Relaxed structures: Pbcn Mo2C(010) on P-3m1 Cs2PtC2(11-20)

2 cells of Mo2C(010) on 1 of Cs2PtC2(11-20), with [001] along [0001]; the film is strained by +3.4% and −0.2% in the plane and −1.8% along its normal. The learned potential PET-MAD placed the film on the substrate, for up to three pairs of terminations. DFT then relaxed up to 6 Å on each side of the interface, with the rest of the substrate held and the rest of the film rigid, and the same atoms of each slab alone.

The interface (32 C, 16 Cs, 32 Mo and 8 Pt atoms), relaxed in r2SCAN+rVV10:
88
Lattice="5.1987 0 0 0 9.7656 0 0 0 46.08" pbc="T T F"
Cs 1.716 1.91 6.64
Cs 3.482 7.876 6.657
C 1.953 4.913 7.099
C 3.217 4.869 7.1
Pt 5.185 4.888 7.102
Pt 0.002 0.005 9.365
C 1.97 0.023 9.39
C 3.235 9.756 9.391
Cs 3.729 3.201 9.731
Cs 1.448 6.579 9.731
Cs 1.439 1.628 12.427
Pt 0 4.883 12.427
C 1.965 4.883 12.427
C 3.234 4.883 12.427
Cs 3.76 8.138 12.427
Pt 0 0 15.246
C 1.965 0 15.246
C 3.234 0 15.246
Cs 3.76 3.255 15.246
Cs 1.439 6.51 15.246
Cs 1.439 1.628 18.065
Pt 0 4.883 18.065
C 1.965 4.883 18.065
C 3.234 4.883 18.065
Cs 3.76 8.138 18.065
Pt 0 0 20.884
C 1.965 0 20.884
C 3.234 0 20.884
Cs 3.76 3.255 20.884
Cs 1.439 6.51 20.884
C 1.95 4.882 23.558
C 3.214 4.916 23.56
Pt 5.18 4.9 23.553
Cs 1.378 1.643 23.687
Cs 3.806 8.206 23.858
Cs 3.739 3.25 26.314
Cs 1.342 6.407 26.324
C 2.753 0.032 26.902
C 4.028 0.054 26.918
Pt 0.801 0.043 27.015
C 2.631 2.224 29.024
C 2.787 7.059 29.004
Mo 4.163 0.886 29.112
Mo 1.232 8.358 29.218
Mo 1.083 3.487 29.327
Mo 4.316 5.758 29.346
Mo 1.761 0.852 30.437
C 0.046 2.108 30.425
Mo 1.83 5.764 30.447
Mo 3.584 3.455 30.458
C 0.154 7.119 30.463
Mo 3.629 8.4 30.45
Mo 4.432 1.013 32.042
Mo 0.954 3.323 32.027
C 2.699 4.623 31.991
Mo 4.44 5.926 32.036
C 2.705 9.518 31.994
Mo 0.99 8.232 32.06
Mo 1.821 0.998 33.461
Mo 3.576 3.394 33.47
C 0.103 4.625 33.459
Mo 1.834 5.851 33.478
Mo 3.589 8.268 33.468
C 0.11 9.512 33.474
Mo 4.413 0.944 34.988
C 2.705 2.185 34.983
Mo 0.997 3.428 34.992
Mo 4.413 5.826 34.988
C 2.705 7.068 34.983
Mo 0.997 8.311 34.992
Mo 1.826 0.932 36.43
C 0.107 2.182 36.42
Mo 3.588 3.437 36.43
Mo 1.826 5.815 36.43
C 0.107 7.064 36.42
Mo 3.588 8.32 36.43
Mo 4.418 1.051 37.983
Mo 1.006 3.314 37.981
C 2.713 4.625 37.996
Mo 4.418 5.934 37.983
Mo 1.006 8.197 37.981
C 2.713 9.508 37.996
Mo 1.654 1.029 39.156
Mo 3.776 3.34 39.156
Mo 1.654 5.912 39.156
Mo 3.776 8.223 39.156
C 0.113 4.627 39.476
C 0.113 9.51 39.476

The slab of P-3m1 Cs2PtC2(11-20) alone (16 C, 16 Cs and 8 Pt atoms), relaxed in r2SCAN+rVV10:
40
Lattice="5.1987 0 0 0 9.7656 0 0 0 33.6" pbc="T T F"
Cs 1.716 1.91 6.782
Cs 3.482 7.876 6.799
C 1.953 4.913 7.241
C 3.217 4.869 7.242
Pt 5.185 4.888 7.244
Pt 0.002 0.005 9.507
C 1.97 0.023 9.532
C 3.235 9.756 9.533
Cs 3.729 3.201 9.873
Cs 1.448 6.579 9.873
Cs 1.439 1.628 12.569
Pt 0 4.883 12.569
C 1.965 4.883 12.569
C 3.234 4.883 12.569
Cs 3.76 8.138 12.569
Pt 0 0 15.388
C 1.965 0 15.388
C 3.234 0 15.388
Cs 3.76 3.255 15.388
Cs 1.439 6.51 15.388
Cs 1.439 1.628 18.207
Pt 0 4.883 18.207
C 1.965 4.883 18.207
C 3.234 4.883 18.207
Cs 3.76 8.138 18.207
Pt 0 0 21.026
C 1.965 0 21.026
C 3.234 0 21.026
Cs 3.76 3.255 21.026
Cs 1.439 6.51 21.026
Cs 1.454 1.643 23.754
Cs 3.777 8.095 23.75
Pt 0.044 4.871 24.039
C 2.009 4.88 24.031
C 3.278 4.86 24.033
C 1.999 0.009 26.422
Pt 0.033 9.745 26.404
C 3.265 9.715 26.424
Cs 3.609 2.962 26.742
Cs 1.65 6.764 26.747

The strained slab of Pbcn Mo2C(010) alone (16 C and 32 Mo atoms), relaxed in r2SCAN+rVV10:
48
Lattice="5.1987 0 0 0 9.7656 0 0 0 24" pbc="T T F"
C 2.711 2.212 6.778
C 2.711 7.095 6.778
Mo 4.253 0.913 7.062
Mo 1.169 3.512 7.062
Mo 4.253 5.796 7.062
Mo 1.169 8.395 7.062
Mo 1.811 0.892 8.21
C 0.112 2.213 8.215
Mo 3.612 3.534 8.21
Mo 1.811 5.775 8.21
C 0.112 7.096 8.215
Mo 3.612 8.416 8.21
Mo 4.453 1.061 9.807
Mo 0.97 3.365 9.807
C 2.711 4.654 9.764
Mo 4.452 5.944 9.807
Mo 0.97 8.248 9.807
C 2.711 9.537 9.764
Mo 1.839 1.006 11.243
Mo 3.583 3.42 11.244
C 0.112 4.654 11.237
Mo 1.839 5.888 11.243
Mo 3.583 8.303 11.244
C 0.112 9.537 11.237
Mo 4.419 0.972 12.761
C 2.71 2.213 12.755
Mo 1.003 3.456 12.764
Mo 4.419 5.854 12.761
C 2.71 7.096 12.755
Mo 1.003 8.339 12.764
Mo 1.832 0.96 14.203
C 0.112 2.21 14.193
Mo 3.594 3.465 14.203
Mo 1.832 5.843 14.203
C 0.112 7.093 14.193
Mo 3.594 8.348 14.203
Mo 4.423 1.079 15.755
Mo 1.011 3.342 15.754
C 2.718 4.653 15.769
Mo 4.423 5.962 15.755
Mo 1.011 8.225 15.754
C 2.718 9.536 15.769
Mo 1.659 1.057 16.929
Mo 3.782 3.368 16.929
Mo 1.659 5.94 16.929
Mo 3.782 8.251 16.929
C 0.118 4.655 17.249
C 0.118 9.538 17.249

The interface (32 C, 16 Cs, 32 Mo and 8 Pt atoms), relaxed in r2SCAN+rVV10:
88
Lattice="5.1987 0 0 0 9.7656 0 0 0 46.08" pbc="T T F"
Cs 1.716 1.91 6.645
Cs 3.482 7.876 6.662
C 1.953 4.913 7.104
C 3.217 4.869 7.105
Pt 5.185 4.888 7.107
Pt 0.002 0.005 9.37
C 1.97 0.023 9.395
C 3.235 9.756 9.396
Cs 3.729 3.201 9.736
Cs 1.448 6.579 9.736
Cs 1.439 1.628 12.432
Pt 0 4.883 12.432
C 1.965 4.883 12.432
C 3.234 4.883 12.432
Cs 3.76 8.138 12.432
Pt 0 0 15.251
C 1.965 0 15.251
C 3.234 0 15.251
Cs 3.76 3.255 15.251
Cs 1.439 6.51 15.251
Cs 1.439 1.628 18.07
Pt 0 4.883 18.07
C 1.965 4.883 18.07
C 3.234 4.883 18.07
Cs 3.76 8.138 18.07
Pt 0 0 20.889
C 1.965 0 20.889
C 3.234 0 20.889
Cs 3.76 3.255 20.889
Cs 1.439 6.51 20.889
C 1.889 4.848 23.531
C 3.153 4.891 23.543
Pt 5.119 4.867 23.542
Cs 1.301 1.626 23.716
Cs 3.875 8.215 23.877
Cs 1.466 6.392 26.249
Cs 3.505 3.269 26.345
C 2.796 0.007 26.96
C 4.072 0.024 26.971
Pt 0.843 9.762 27.083
Mo 4.133 0.954 29.042
C 2.465 2.094 29.087
C 2.44 6.989 29.104
Mo 0.729 8.035 29.156
Mo 0.685 2.969 29.316
Mo 4.193 6.025 29.36
C 5.043 4.48 30.488
C 5.005 9.423 30.465
Mo 1.538 0.811 30.576
Mo 3.305 3.251 30.611
Mo 1.558 5.743 30.603
Mo 3.296 8.224 30.615
Mo 4.129 0.878 32.018
Mo 0.72 3.273 32.032
Mo 4.142 5.734 32.027
Mo 0.713 8.163 32.013
C 2.432 4.51 32.08
C 2.42 9.41 32.099
Mo 1.535 0.858 33.535
Mo 3.301 3.286 33.541
Mo 1.544 5.739 33.533
C 5.033 6.96 33.545
Mo 3.313 8.165 33.533
C 5.015 2.068 33.554
Mo 4.128 0.838 35.023
C 2.421 2.072 35.024
Mo 0.717 3.31 35.024
Mo 4.128 5.721 35.023
C 2.421 6.955 35.024
Mo 0.717 8.192 35.024
Mo 1.527 0.863 36.535
Mo 3.309 3.282 36.536
C 5.018 4.512 36.498
Mo 1.527 5.746 36.535
Mo 3.309 8.165 36.536
C 5.018 9.395 36.498
Mo 4.12 0.875 37.942
Mo 0.721 3.27 37.944
Mo 4.12 5.758 37.942
Mo 0.721 8.153 37.944
C 2.418 4.517 38.052
C 2.418 9.399 38.052
Mo 1.546 1.101 39.298
Mo 3.296 3.052 39.297
Mo 1.546 5.983 39.298
Mo 3.296 7.935 39.297
C 5.017 2.072 39.484
C 5.017 6.955 39.484

The strained slab of Pbcn Mo2C(010) alone (16 C and 32 Mo atoms), relaxed in r2SCAN+rVV10:
48
Lattice="5.1987 0 0 0 9.7656 0 0 0 24" pbc="T T F"
C 2.429 2.07 6.746
C 2.426 6.953 6.745
Mo 4.166 1.14 6.918
Mo 0.69 2.997 6.92
Mo 4.165 6.027 6.919
Mo 0.689 7.883 6.918
C 5.027 4.512 8.149
C 5.027 9.395 8.151
Mo 1.527 0.872 8.33
Mo 3.329 3.266 8.332
Mo 1.526 5.758 8.332
Mo 3.328 8.152 8.33
Mo 4.133 0.868 9.721
Mo 0.72 3.274 9.722
Mo 4.134 5.75 9.721
Mo 0.721 8.155 9.722
C 2.427 4.512 9.783
C 2.427 9.395 9.784
Mo 1.542 0.85 11.247
Mo 3.311 3.291 11.246
Mo 1.542 5.732 11.247
Mo 3.311 8.173 11.246
C 5.026 2.071 11.256
C 5.026 6.954 11.256
Mo 4.133 0.835 12.731
C 2.426 2.069 12.732
Mo 0.723 3.307 12.732
Mo 4.133 5.718 12.731
C 2.426 6.952 12.732
Mo 0.723 8.19 12.732
Mo 1.532 0.86 14.243
Mo 3.314 3.279 14.243
C 5.024 4.51 14.206
Mo 1.532 5.743 14.243
Mo 3.314 8.162 14.243
C 5.024 9.392 14.206
Mo 4.126 0.872 15.649
Mo 4.126 5.755 15.649
Mo 0.726 3.268 15.652
Mo 0.726 8.15 15.652
C 2.423 4.514 15.76
C 2.423 9.397 15.76
Mo 1.551 1.098 17.006
Mo 3.301 3.049 17.005
Mo 1.551 5.981 17.006
Mo 3.301 7.932 17.005
C 5.023 2.069 17.192
C 5.023 6.952 17.192
